Relaxed structures: amorphous SiO2/HfO2 with an oxide layer of 75% Ge and 25% Ga

Each slab has the added oxide between SiO2 below and HfO2 above. Learned potentials melted, quenched and relaxed it. DFT then relaxed only its middle, for up to 12 steps.

A slab (Ga2Ge6Hf24O111Si24), relaxed in r2SCAN:
167
Lattice="10.5 0 0 0 10.5 0 0 0 29" pbc="T T F"
O 1.002 2.716 5.322
O 2.278 7.878 5.343
O 2.104 0.169 5.385
O 9.487 4.816 5.439
O 1.642 5.239 5.45
O 3.65 2.209 5.587
O 10.461 9.365 5.646
Si 2.14 1.703 5.936
Si 0.465 4.179 5.864
Si 1.547 9.244 5.926
O 4.192 6.049 6.029
Si 2.596 6.413 6.048
O 9.032 7.354 6.03
O 7.857 9.764 5.992
O 6.905 5.936 6.087
O 5.622 3.816 6.186
Si 8.516 5.862 6.3
O 6.033 1.217 6.359
Si 4.952 2.414 6.535
Si 9.152 8.893 6.458
Si 5.515 5.344 6.702
Si 6.982 0.121 7.061
O 0.287 3.91 7.454
O 1.738 9.137 7.529
O 2.01 1.713 7.573
O 2.138 6.531 7.604
O 8.753 5.523 7.864
O 6.092 9.52 7.891
O 8.085 0.843 8.044
O 4.447 2.524 8.085
O 9.304 9.105 8.093
O 5.449 5.414 8.338
Si 2.284 7.912 8.426
O 3.814 0.083 8.453
Si 3.244 1.565 8.615
Si 9.769 4.477 8.554
O 3.886 8.082 8.675
Si 4.805 9.402 8.862
Si 8.846 10.281 9.1
O 9.128 3.148 9.227
O 0.094 5.317 9.647
O 1.312 7.74 9.719
Si 5.715 5.098 9.879
O 10.134 0.252 9.95
O 7.043 4.253 9.985
O 2.873 1.916 10.137
O 7.829 9.791 10.276
O 5.333 9.976 10.314
Si 1.097 6.299 10.44
Si 8.068 3.133 10.46
O 2.608 5.763 10.528
O 7.257 1.741 10.727
O 4.603 4.235 10.671
O 5.885 6.48 10.717
Si 6.669 0.201 10.973
Si 0.166 0.332 11.478
O 0.712 1.86 11.617
Si 2.291 2.163 11.629
Si 3.424 4.862 11.575
O 8.331 6.657 11.647
O 8.897 3.757 11.719
O 1.505 9.867 11.683
O 0.461 6.207 11.925
Si 6.758 6.784 12.044
O 2.509 3.665 12.131
Ge 9.44 5.374 12.169
O 6.274 0.177 12.551
O 6.238 8.168 12.634
O 9.596 0.077 12.662
O 2.968 1.197 12.757
O 3.937 5.744 12.818
Si 2.526 10.146 12.93
O 3.905 9.325 13.096
O 6.647 5.698 13.293
Si 5.546 9.431 13.35
O 9.406 5.162 13.902
O 1.487 9.898 14.243
Ga 9.848 0.391 14.418
Ge 4.533 5.433 14.421
Ge 7.953 5.909 14.515
O 1.432 7.01 14.758
O 8.291 7.565 14.814
O 0.087 1.935 14.94
O 5.349 3.993 14.942
O 5.859 9.618 14.929
O 5.042 6.892 15.178
Ge 1.706 8.562 15.428
O 3.123 4.897 15.469
O 7.66 2.294 15.628
O 8.695 10.125 15.624
O 2.792 2.169 15.966
O 7.589 5.235 16.033
Ga 1.53 5.643 15.972
O 3.291 9.048 15.984
Hf 6.806 0.57 16.181
Ge 1.057 2.378 16.293
O 5.08 1.63 16.52
Hf 4.308 3.486 16.603
Hf 8.906 8.231 16.569
Ge 7.556 3.64 16.681
O 0.685 4.073 16.721
O 0.465 8.848 16.655
Hf 5.085 8.058 16.758
O 9.819 6.424 16.982
Hf 3.39 0.373 17.083
O 1.212 1.142 17.533
O 7.037 7.953 17.458
O 5.196 9.957 17.524
O 6.099 3.935 17.677
O 1.761 6.421 17.652
O 7.355 0.815 18.022
O 8.661 3.762 18.101
O 4.269 7.05 18.199
O 3.364 4.216 18.273
Hf 10.215 5.212 18.404
O 2.417 9.543 18.371
Hf 0.857 8.357 18.728
O 9.264 8.458 18.68
O 3.753 1.214 18.927
Hf 3.036 5.863 19.13
Hf 5.832 0.751 19.236
Hf 7.134 4.407 19.508
O 8.646 5.914 19.461
Hf 7.523 7.77 19.512
Hf 1.743 0.97 19.562
O 0.955 6.312 19.828
O 6.169 6.126 19.909
O 0.863 2.624 19.956
O 6.201 2.644 19.984
O 6.298 9.446 19.959
O 0.615 9.821 20.028
O 2.192 0.896 21.613
O 7.439 0.891 21.601
O 2.195 4.393 21.62
O 7.442 4.398 21.604
O 2.192 7.888 21.613
O 7.44 7.89 21.608
O 4.912 0.884 21.801
O 10.168 0.894 21.803
O 4.917 4.387 21.81
O 10.169 4.391 21.807
O 4.916 7.885 21.808
O 10.167 7.892 21.801
Hf 0.785 2.642 22.102
Hf 6.029 2.636 22.085
Hf 0.786 6.141 22.098
Hf 6.035 6.137 22.095
Hf 0.783 9.641 22.093
Hf 6.03 9.637 22.09
Hf 3.448 0.883 23.198
Hf 8.695 0.891 23.187
Hf 3.451 4.384 23.203
Hf 8.695 4.391 23.19
Hf 3.448 7.883 23.198
Hf 8.698 7.891 23.19
O 2.156 2.636 23.576
O 4.6 2.631 23.62
O 7.404 2.643 23.553
O 9.844 2.64 23.622
O 2.156 6.143 23.575
O 4.599 6.133 23.625
O 7.405 6.142 23.569
O 9.845 6.143 23.616
O 2.156 9.64 23.564
O 4.599 9.633 23.623
O 7.404 9.647 23.559
O 9.845 9.641 23.616

A slab (Ga2Ge6Hf24O111Si24), relaxed in r2SCAN:
167
Lattice="10.5 0 0 0 10.5 0 0 0 29" pbc="T T F"
O 3.56 4.599 5.221
O 1.228 3.155 5.424
O 5.62 2.829 5.547
O 6.222 5.467 5.475
O 1.014 5.761 5.574
O 0.452 0.403 5.819
O 6.392 0.08 5.932
Si 5.069 4.354 5.868
Si 2.032 4.522 5.873
O 8.871 6.285 5.889
O 6.923 8.059 5.997
O 0.21 8.219 6.079
Si 7.275 6.494 6.23
Si 0.953 1.858 6.385
Si 10.4 6.647 6.375
Si 6.131 1.59 6.499
Si 7.186 9.444 6.811
Si 10.399 9.663 6.751
O 8.786 9.761 6.922
O 2.431 1.623 6.994
O 7.603 1.926 7.059
O 10.278 2.245 7.439
O 4.848 4.446 7.474
O 2.263 4.556 7.485
O 5.017 1.381 7.653
O 8.531 4.134 7.814
O 7.056 6.276 7.822
Si 8.781 2.547 7.946
O 0.083 6.417 7.985
Si 3.51 1.493 8.187
O 0.661 9.747 8.197
O 6.623 9.384 8.346
Si 3.548 4.322 8.444
Si 7.683 5.137 8.753
O 3.064 0.186 8.996
O 3.448 2.837 9.091
O 8.499 2.095 9.459
Si 10.202 6.356 9.556
O 6.537 4.492 9.674
O 3.638 5.37 9.665
O 8.687 5.875 9.766
Si 0.653 9.263 9.774
Si 6.468 9.295 9.922
O 10.315 7.902 10.014
O 4.939 8.926 10.277
O 0.552 5.225 10.359
O 2.079 8.83 10.439
O 6.925 0.212 10.502
Ge 3.486 9.822 10.459
O 0.052 10.492 10.641
O 7.397 8.216 10.668
Si 7.685 1.58 10.761
O 0.675 2.53 11.031
Si 6.417 4.107 11.238
O 6.447 2.494 11.267
Si 3.615 5.312 11.291
Si 0.879 4.087 11.487
Si 10.455 1.219 11.699
O 2.433 4.347 11.811
O 3.624 0.26 11.919
O 8.85 1.551 11.883
O 5.032 4.675 11.854
O 3.467 6.759 11.95
O 7.686 4.559 12.106
Si 7.556 8.018 12.26
O 9.035 7.424 12.514
O 6.341 6.999 12.653
O 10.457 4.192 12.824
O 7.342 9.375 13.104
O 0.486 0.822 13.174
Ge 4.142 1.024 13.376
O 3.388 2.564 13.508
Ga 2.69 7.088 13.525
O 0.924 6.766 13.554
Hf 8.749 4.36 13.72
O 5.804 0.839 13.823
Si 9.991 7.392 13.841
Ge 5.821 6.147 14.048
O 2.746 8.765 14.162
Si 7.109 10.467 14.283
O 8.408 0.92 14.472
O 9.934 8.829 14.55
O 6.796 4.798 14.61
O 9.152 6.186 14.675
O 4.157 6.36 14.678
Hf 10.212 0.269 14.954
O 3.288 0.567 14.991
Ga 2.525 2.385 15.123
O 6.474 7.121 15.443
Si 2.722 9.606 15.493
O 0.782 2.1 15.742
O 8.84 3.806 15.714
O 6.924 9.755 15.723
O 3.645 3.428 16.152
O 1.304 9.843 16.243
O 1.24 4.864 16.278
Hf 7.94 5.759 16.353
O 3.838 8.932 16.511
Hf 4.925 7.079 16.694
Hf 10.373 3.634 16.96
O 9.36 10.468 16.973
Ge 2.713 4.479 17.131
O 8.347 7.492 17.31
O 6.156 5.569 17.497
Hf 7.632 9.381 17.517
O 3.291 6.094 17.6
O 9.377 5.268 17.799
O 3.093 0.578 17.884
O 5.758 8.354 17.974
O 5.891 0.281 18.083
Ge 4.369 9.757 18.114
Hf 0.33 9.807 18.209
O 2.007 3.476 18.43
O 0.913 7.931 18.417
O 10.016 2.49 18.618
O 4.937 3.36 19.009
O 9.171 8.989 19.077
Hf 9.503 6.914 19.154
O 3.467 8.721 19.221
Hf 2.534 1.757 19.35
Hf 6.019 5.045 19.41
Hf 2.514 7.02 19.431
Hf 5.956 1.775 19.46
O 7.455 3.37 19.607
O 0.955 0.548 19.77
Ge 8.87 2.353 19.837
O 7.873 0.878 19.885
O 7.775 6.029 19.93
O 4.254 0.878 20.041
O 4.279 5.905 19.966
O 0.751 6.008 19.96
O 2.499 1.981 21.575
O 6.002 1.985 21.572
O 9.493 1.988 21.576
O 2.515 7.23 21.568
O 6.009 7.234 21.568
O 9.501 7.235 21.575
O 2.508 4.703 21.767
O 6.008 4.706 21.77
O 9.507 4.709 21.778
O 2.504 9.955 21.764
O 6.008 9.958 21.763
O 9.506 9.958 21.766
Hf 0.755 0.571 22.057
Hf 4.256 0.573 22.052
Hf 7.756 0.577 22.055
Hf 0.76 5.819 22.058
Hf 4.259 5.822 22.054
Hf 7.756 5.825 22.06
Hf 2.505 3.235 23.16
Hf 6.004 3.235 23.16
Hf 9.503 3.236 23.165
Hf 2.51 8.483 23.153
Hf 6.009 8.487 23.152
Hf 9.507 8.488 23.158
O 0.749 1.939 23.53
O 4.254 1.941 23.527
O 7.749 1.943 23.533
O 0.764 7.19 23.524
O 4.263 7.192 23.526
O 7.753 7.194 23.532
O 0.759 4.381 23.59
O 4.253 4.385 23.586
O 7.754 4.386 23.59
O 0.757 9.63 23.583
O 4.257 9.634 23.578
O 7.759 9.637 23.58

A slab (Ga2Ge6Hf24O111Si24), relaxed in r2SCAN:
167
Lattice="10.5 0 0 0 10.5 0 0 0 29" pbc="T T F"
O 8.038 7.598 5.263
O 1.297 8.131 5.349
O 9.515 9.741 5.286
O 1.598 0.231 5.513
O 1.614 5.299 5.466
O 8.597 4.931 5.649
O 6.602 9.758 5.742
O 2.584 2.646 5.763
Si 0.568 9.525 5.846
Si 8.099 9.102 5.893
O 4.185 0.449 6.224
Si 8.619 6.443 6.227
Si 1.216 6.733 6.189
Si 2.69 1.112 6.346
O 0.085 3.268 6.261
Si 1.607 3.85 6.271
O 10.165 6.702 6.629
Si 9.147 3.828 6.724
O 7.977 2.748 6.89
Si 5.559 10.349 6.882
O 2.138 6.81 7.525
O 8.351 9.051 7.505
O 0.426 9.484 7.473
O 6.371 1.012 7.629
O 7.773 6.522 7.6
O 2.039 4.202 7.789
O 2.243 1.185 7.915
O 9.152 0.88 8.09
Si 7.746 1.691 8.086
O 5.19 9.317 8.114
O 9.245 4.48 8.233
Si 9.56 9.828 8.26
Si 2.451 5.575 8.537
Si 8.066 5.465 8.78
O 4.051 5.562 8.783
O 6.657 4.666 8.86
Si 2.621 1.141 9.472
O 7.728 2.309 9.611
O 4.133 0.62 9.691
Si 5.274 4.931 9.682
Si 5.085 9.812 9.676
O 9.219 9.406 9.818
O 1.592 5.885 9.851
O 8.764 6.118 10.067
O 6.608 10.223 10.081
O 1.545 0.205 10.23
O 2.482 2.589 10.174
O 4.767 3.626 10.496
O 4.435 8.767 10.742
Si 7.848 9.392 10.723
O 9.788 1.337 10.938
O 5.736 5.907 10.863
O 7.277 7.918 10.915
Si 8.596 2.42 10.98
Si 3.4 3.303 11.305
O 9.205 3.894 11.254
Si 0.604 0.574 11.497
Si 9.213 5.481 11.476
Si 1.766 5.929 11.454
O 2.586 4.596 11.835
Si 6.606 6.814 11.849
O 2.722 7.148 11.928
O 0.196 5.948 11.999
Si 4.021 8.111 12.187
O 0.378 9.645 12.21
O 8.028 9.9 12.238
O 7.703 2.129 12.309
O 7.942 5.969 12.488
O 1.214 1.607 12.572
O 3.64 2.411 12.642
O 5.417 7.433 12.78
Ge 7.948 0.743 13.333
O 3.551 9.217 13.293
Si 2.355 2.084 13.611
O 9.339 7.99 13.84
Ge 10.257 9.436 13.829
O 9.434 0.454 14.232
O 1.906 3.481 14.347
O 6.76 0.8 14.566
O 2.571 0.994 14.76
Hf 8.852 6.323 14.796
Ge 2.744 8.991 14.841
O 9.758 4.469 14.856
O 2.735 7.226 14.986
O 1.043 9.349 15.004
O 6.944 6.377 15.244
Ge 0.694 3.825 15.555
O 6.149 3.72 16.027
O 4.014 5.149 16.099
Hf 6.512 1.687 16.276
O 4.462 1.894 16.277
O 3.513 9.65 16.309
O 9.686 6.834 16.397
Ge 2.667 6.407 16.514
O 0.675 2.401 16.614
O 1.335 5.109 16.644
Hf 2.537 1.138 16.796
Ge 4.473 3.596 16.809
Hf 6.062 5.929 16.867
O 6.188 0.189 17.645
O 3.973 7.095 17.574
O 7.844 2.237 17.672
O 1.475 7.317 17.717
O 6.32 7.774 17.738
O 1.04 0.109 17.777
O 3.069 3.162 17.939
O 7.82 5.6 17.941
Hf 4.762 9.205 17.99
Hf 10.284 5.915 18.09
O 5.417 4.157 18.316
Ga 10.442 9.167 18.448
O 3.594 0.555 18.494
Hf 10.134 1.928 18.482
O 9.695 3.998 18.535
O 9.146 10.489 18.565
O 9.385 7.668 18.907
Hf 7.616 3.797 19.228
Hf 7.376 0.611 19.344
Hf 7.456 7.33 19.358
Hf 2.601 7.17 19.466
Ga 2.209 0.159 19.621
O 3.769 8.804 19.608
Hf 3.924 3.704 19.727
O 1.156 1.827 19.806
O 3.703 5.538 19.826
O 0.944 5.891 19.818
O 6.592 9.185 19.845
O 8.731 2.131 19.932
O 6.109 2.249 19.901
O 1.16 9.073 19.877
O 6.64 5.582 20.018
O 2.362 0.347 21.529
O 7.613 0.346 21.533
O 2.36 3.847 21.531
O 7.612 3.846 21.535
O 2.363 7.347 21.528
O 7.614 7.345 21.534
O 5.085 0.347 21.726
O 10.334 0.346 21.722
O 5.083 3.844 21.725
O 10.333 3.847 21.726
O 5.087 7.345 21.724
O 10.334 7.347 21.725
Hf 0.949 2.098 22.012
Hf 6.2 2.097 22.018
Hf 0.948 5.598 22.012
Hf 6.199 5.595 22.016
Hf 0.95 9.097 22.01
Hf 6.201 9.096 22.015
Hf 3.613 0.345 23.115
Hf 8.865 0.345 23.116
Hf 3.612 3.844 23.116
Hf 8.863 3.846 23.119
Hf 3.613 7.345 23.112
Hf 8.864 7.346 23.118
O 2.317 2.098 23.487
O 4.759 2.095 23.542
O 7.569 2.098 23.493
O 10.011 2.095 23.539
O 2.316 5.601 23.486
O 4.758 5.594 23.538
O 7.567 5.598 23.491
O 10.01 5.597 23.54
O 2.318 9.1 23.485
O 4.76 9.095 23.538
O 7.568 9.099 23.491
O 10.011 9.097 23.538

A slab (Ga2Ge6Hf24O111Si24), relaxed in r2SCAN:
167
Lattice="10.5 0 0 0 10.5 0 0 0 29" pbc="T T F"
O 6.117 7.909 5.247
O 3.55 8.438 5.185
O 8.722 7.001 5.418
O 0.806 8.001 5.379
O 2.307 5.9 5.626
O 5.354 0.035 5.844
Si 2.321 7.546 5.807
O 6.654 5.325 5.887
Si 4.986 8.916 5.872
Si 7.18 6.887 5.977
O 6.625 2.439 6.249
Si 10.06 7.42 6.283
O 7.717 10.283 6.713
Si 6.469 0.862 6.769
O 0.992 3.598 6.82
Si 6.401 3.985 6.83
Si 1.484 5.181 6.875
O 0.138 6.085 7.044
O 9.618 8.591 7.335
O 4.889 4.062 7.399
O 2.421 7.739 7.422
O 7.299 7.582 7.463
O 4.834 8.659 7.478
Si 8.091 9.01 7.7
O 7.447 4.266 8.029
O 2.571 5.163 8.1
Si 1.266 2.675 8.155
O 0.709 1.144 8.267
O 2.889 2.609 8.346
Si 3.432 8.661 8.272
O 2.777 10.134 8.265
O 6.251 1.048 8.394
Si 3.678 4.028 8.466
Si 1.527 0.155 9.245
O 7.971 9.27 9.244
O 0.713 3.634 9.402
Si 7.64 5.076 9.386
O 8.727 6.274 9.37
O 6.21 5.746 9.725
O 0.282 9.699 9.683
O 3.488 8.145 9.794
Si 6.859 0.73 9.971
O 4.157 4.25 9.971
Si 9.262 9.617 10.231
O 8.119 4 10.535
O 8.489 0.556 10.565
O 2.004 0.878 10.621
O 6.397 2.132 10.606
Si 5.138 5.215 10.807
Si 0.735 4.185 10.941
Si 9.191 6.654 10.883
O 5.982 10.184 10.868
O 9.428 8.252 11.106
O 10.337 5.543 11.161
Si 3.543 7.788 11.372
Si 7.086 3.231 11.525
O 4.464 6.466 11.533
O 2.119 4.745 11.61
O 0.453 2.8 11.778
O 7.897 6.367 11.816
O 5.906 4.3 11.913
Si 1.563 1.623 12.028
O 2.125 7.441 12.066
O 4.148 9.021 12.211
Si 5.406 10.012 12.377
O 2.913 2.34 12.592
O 7.634 2.563 12.908
Ge 1.988 5.901 12.931
O 0.913 0.504 13.012
O 5 0.814 13.235
Si 7.764 6.318 13.405
O 6.524 9.327 13.361
Ge 4.128 2.189 13.829
O 0.492 5.76 13.81
O 8.743 7.503 13.906
O 8.145 4.881 13.988
O 6.266 6.637 13.953
O 3.185 5.717 14.2
Ga 10.276 0.446 14.364
O 5.413 3.262 14.395
Ge 7.186 3.459 14.366
Ge 6.096 8.236 14.654
O 9.574 1.938 15.015
O 3.088 2.102 15.259
O 4.515 8.293 15.304
O 9.803 9.479 15.255
Si 8.985 8.104 15.382
Ga 0.581 5.943 15.586
Hf 3.748 6.54 15.933
O 7.392 8.345 15.928
O 7.504 3.556 16.102
O 1.797 7.202 16.197
O 1.136 4.101 16.26
O 9.669 6.95 16.292
Ge 2.792 3.329 16.479
O 4.146 4.481 16.486
Hf 9.924 2.679 16.786
O 5.609 6.463 16.941
O 0.719 1.328 17.358
Hf 6.121 4.476 17.393
O 8.432 1.803 17.927
O 5.692 2.466 17.996
O 2.908 2.563 18.033
O 3.18 6.441 17.999
O 5.45 9.561 18.009
O 2.637 9.627 18.13
O 7.59 5.831 18.178
Hf 1.57 7.695 18.221
Hf 6.692 7.793 18.159
O 7.922 9.525 18.177
Hf 6.595 0.715 18.439
O 9.918 3.901 18.576
Ge 1.33 0.365 18.739
O 0.296 9.293 18.652
O 0.232 6.562 19.043
O 5.234 4.511 19.259
Hf 9.034 5.73 19.543
Hf 4.128 2.671 19.556
O 5.287 7.63 19.628
Hf 4.077 9.493 19.573
Hf 9.136 2.458 19.719
Hf 3.95 5.979 19.75
Hf 9.144 9.579 19.702
O 5.128 0.785 19.859
O 10.432 0.872 19.872
O 2.584 0.718 20.047
O 8.153 7.696 19.992
O 2.667 7.791 20.114
O 7.832 0.73 20.158
O 7.989 4.093 20.249
O 2.871 4.256 20.21
O 3.857 2.48 21.807
O 9.106 2.477 21.805
O 3.857 5.968 21.806
O 9.106 5.974 21.805
O 3.86 9.469 21.801
O 9.112 9.471 21.805
O 1.327 2.472 21.996
O 6.577 2.474 22
O 1.328 5.971 21.997
O 6.578 5.972 22.002
O 1.332 9.472 22.004
O 6.583 9.47 21.994
Hf 2.443 0.724 22.286
Hf 7.695 0.724 22.282
Hf 2.447 4.223 22.288
Hf 7.696 4.223 22.288
Hf 2.447 7.721 22.284
Hf 7.698 7.721 22.287
Hf 5.109 2.472 23.392
Hf 10.358 2.472 23.39
Hf 5.109 5.97 23.393
Hf 10.36 5.971 23.391
Hf 5.112 9.47 23.385
Hf 10.359 9.471 23.393
O 1.003 0.724 23.815
O 3.812 0.725 23.757
O 6.253 0.719 23.807
O 9.06 0.726 23.758
O 1.007 4.22 23.814
O 3.813 4.229 23.766
O 6.257 4.219 23.817
O 9.064 4.229 23.763
O 1.008 7.72 23.813
O 3.816 7.722 23.756
O 6.258 7.724 23.814
O 9.066 7.724 23.763

A slab (Ga2Ge6Hf24O111Si24), relaxed in r2SCAN:
167
Lattice="10.5 0 0 0 10.5 0 0 0 29" pbc="T T F"
O 10.174 3.996 5.256
O 0.719 6.55 5.324
O 10.313 9.225 5.417
O 9.475 1.37 5.647
O 7.575 3.194 5.558
O 2.319 4.42 5.635
O 6.128 1.006 5.734
O 4.923 3.544 5.909
Si 0.816 5 5.888
Si 9.132 2.937 5.965
Si 0.765 8.012 6.028
O 2.261 8.677 6.088
Si 6.217 2.586 6.235
O 4.152 6.164 6.177
Si 10.264 0.127 6.301
O 5.412 8.695 6.311
Si 3.755 4.588 6.407
O 3.888 0.28 6.487
O 1.303 0.606 6.517
Si 5.433 10.312 6.628
Si 2.505 10.096 6.89
Si 4.936 7.294 7.053
O 0.504 5.069 7.486
O 6.242 6.45 7.5
O 9.269 3.171 7.569
O 0.287 7.834 7.572
O 9.679 10.195 7.764
O 6.409 2.52 7.86
O 8.171 8.088 7.922
O 3.454 4.271 7.971
O 6.099 10.469 8.111
Si 9.619 8.668 8.322
Si 9.75 4.507 8.354
O 4.032 7.667 8.357
O 8.523 5.543 8.48
Si 7.463 6.754 8.493
O 2.544 9.824 8.482
Si 6.594 1.3 8.922
O 1.745 2.792 9.231
O 8.089 0.964 9.382
Si 2.927 3.867 9.412
Si 3.368 8.773 9.364
O 10.087 3.948 9.839
O 9.575 9.111 9.9
O 7.191 6.943 10.147
O 10.42 1.173 10.227
O 2.512 5.214 10.223
O 4.677 9.267 10.219
Si 9.148 0.169 10.32
O 5.824 1.318 10.309
Si 0.516 2.674 10.296
O 4.088 3.197 10.303
O 2.225 8.643 10.56
O 2.883 0.698 11.011
Ge 4.317 1.66 11.04
O 4.242 6.972 11.22
Si 3.14 5.847 11.565
Si 4.705 8.471 11.645
Si 2.372 9.799 11.742
O 8.563 0.004 11.83
O 1.037 2.858 11.806
Si 7.123 7.044 11.785
O 8.061 3.031 12.24
O 6.192 8.324 12.211
O 3.955 4.766 12.45
O 6.502 5.679 12.44
O 1.984 6.558 12.432
O 3.649 9.214 12.629
O 1.093 10.22 12.593
O 4.858 1.475 12.679
O 10.151 5.015 12.7
O 8.471 7.405 12.666
Ga 8.23 1.333 12.949
Ga 1.022 1.512 13.037
Ge 9.216 3.706 13.34
Si 5.283 5.057 13.329
Ge 0.868 5.91 13.555
O 9.847 2.014 13.82
Si 5.476 2.039 14.007
O 5.643 3.639 14.018
Si 9.021 7.664 14.158
O 2.311 1.793 14.259
O 0.086 7.305 14.282
O 7.003 1.457 14.403
O 4.841 6.104 14.485
O 8.505 4.311 14.791
O 1.634 4.983 14.79
O 8.916 9.214 14.852
O 8.151 6.928 15.348
O 4.757 1.497 15.357
O 1.163 10.358 15.849
Hf 2.763 1.186 15.977
Ge 5.204 6.174 16.193
Ge 10.117 9.769 16.15
Ge 8.324 5.152 16.314
O 5.717 7.835 16.424
O 6.508 5.051 16.482
Hf 6.66 1.841 16.614
Hf 1.757 4.658 16.696
Hf 7.51 8.53 16.721
O 2.138 2.78 16.947
O 10.169 5.35 16.854
O 6.245 10.368 16.872
O 3.59 5.819 16.985
O 8.814 0.138 17.054
O 8.208 3.318 17.213
O 5.132 2.892 17.315
O 9.807 8.386 17.256
O 3.548 10.301 17.7
O 8.183 6.535 17.828
Hf 10.376 6.636 18.528
O 1.568 5.452 18.568
O 5.408 6.576 18.712
Hf 5.43 10.138 18.693
O 0.632 10.35 18.717
O 6.777 1.597 18.778
O 1.763 7.859 18.841
O 7.208 8.947 18.75
Hf 3.396 6.479 19.04
Hf 9.21 9.985 19.038
Hf 5.077 3.032 19.204
Hf 8.398 3.089 19.192
Hf 2.37 9.71 19.217
O 6.723 4.276 19.497
Hf 7.113 6.243 19.456
O 9.339 4.913 19.638
O 4.385 1.158 19.744
O 4.192 8.552 19.67
O 9.315 1.382 19.752
O 4.022 4.657 19.755
O 9.561 8.096 19.791
O 2.862 3.016 21.364
O 8.112 3.018 21.369
O 2.853 6.502 21.367
O 8.103 6.502 21.369
O 2.86 10.005 21.366
O 8.112 10.005 21.367
O 0.136 3.007 21.559
O 5.387 3.011 21.562
O 0.13 6.504 21.564
O 5.379 6.51 21.568
O 0.136 10.002 21.556
O 5.382 10.007 21.563
Hf 9.523 1.254 21.849
Hf 4.271 1.26 21.851
Hf 4.266 4.758 21.854
Hf 9.513 4.754 21.855
Hf 4.266 8.257 21.855
Hf 9.518 8.253 21.852
Hf 1.603 3.007 22.947
Hf 1.602 10.002 22.947
Hf 6.852 10.007 22.949
Hf 6.854 3.01 22.952
Hf 1.598 6.502 22.951
Hf 6.85 6.507 22.955
O 2.894 1.259 23.316
O 8.146 1.259 23.316
O 2.89 4.756 23.325
O 8.14 4.758 23.33
O 2.89 8.255 23.322
O 8.142 8.255 23.32
O 0.455 1.252 23.374
O 5.706 1.258 23.377
O 0.448 4.754 23.381
O 5.699 4.758 23.383
O 0.451 8.255 23.379
O 5.701 8.262 23.384
